Relaxed crystal structures

VAs (Pnma), relaxed in PBEsol:
{"group": "Pnma", "cell": {"a": 5.782, "b": 3.274, "c": 6.213}, "sites": [["V", "4c", 0.0052, 0.25, 0.1824], ["As", "4c", 0.1909, 0.25, 0.5717]]}

RuSi3As3 (Cm), relaxed in r2SCAN:
{"group": "Cm", "cell": {"a": 6.783, "b": 7.504, "c": 5.714, "beta": 117.03}, "sites": [["Ru", "2a", 0, 0, 0], ["Si", "4b", 0.0623, 0.2117, 0.3257], ["Si", "2a", 0.614, 0, 0.8681], ["As", "4b", 0.9307, 0.23, 0.6506], ["As", "2a", 0.4176, 0, 0.1363]]}

LiCoAs (P-62m), relaxed in r2SCAN:
{"group": "P-62m", "cell": {"a": 6.051, "c": 3.755}, "sites": [["Li", "3g", 0.5767, 0, 0.5], ["Co", "3f", 0.2449, 0, 0], ["As", "2c", "1/3", "2/3", 0], ["As", "1b", 0, 0, 0.5]]}

CrSiAs (C2/m), relaxed in r2SCAN:
{"group": "C2/m", "cell": {"a": 8.611, "b": 3.09, "c": 7.237, "beta": 117.85}, "sites": [["Cr", "4i", 0.1526, 0, 0.1893], ["Si", "4i", 0.1549, 0, 0.5388], ["As", "4i", 0.4073, 0, 0.1175]]}

LiRhAs (Pnma), relaxed in r2SCAN:
{"group": "Pnma", "cell": {"a": 6.667, "b": 3.989, "c": 6.959}, "sites": [["Li", "4c", 0.0171, 0.25, 0.6691], ["Rh", "4c", 0.1408, 0.25, 0.0532], ["As", "4c", 0.7805, 0.25, 0.1261]]}

Li2NiRuAs2 (Pmc21), relaxed in r2SCAN:
{"group": "Pmc2_1", "cell": {"a": 3.874, "b": 6.842, "c": 6.61}, "sites": [["Li", "2a", 0, 0.4175, 0.013], ["Li", "2b", 0.5, 0.0827, 0.978], ["Ni", "2a", 0, 0.8059, 0.1258], ["Ru", "2b", 0.5, 0.6977, 0.8554], ["As", "2a", 0, 0.8826, 0.7728], ["As", "2b", 0.5, 0.6269, 0.2112]]}

LiCoAs (F-43m), relaxed in r2SCAN:
{"group": "F-43m", "cell": {"a": 5.723}, "sites": [["Co", "4a", 0, 0, 0], ["Li", "4b", 0.5, 0.5, 0.5], ["As", "4c", 0.25, 0.25, 0.25]]}
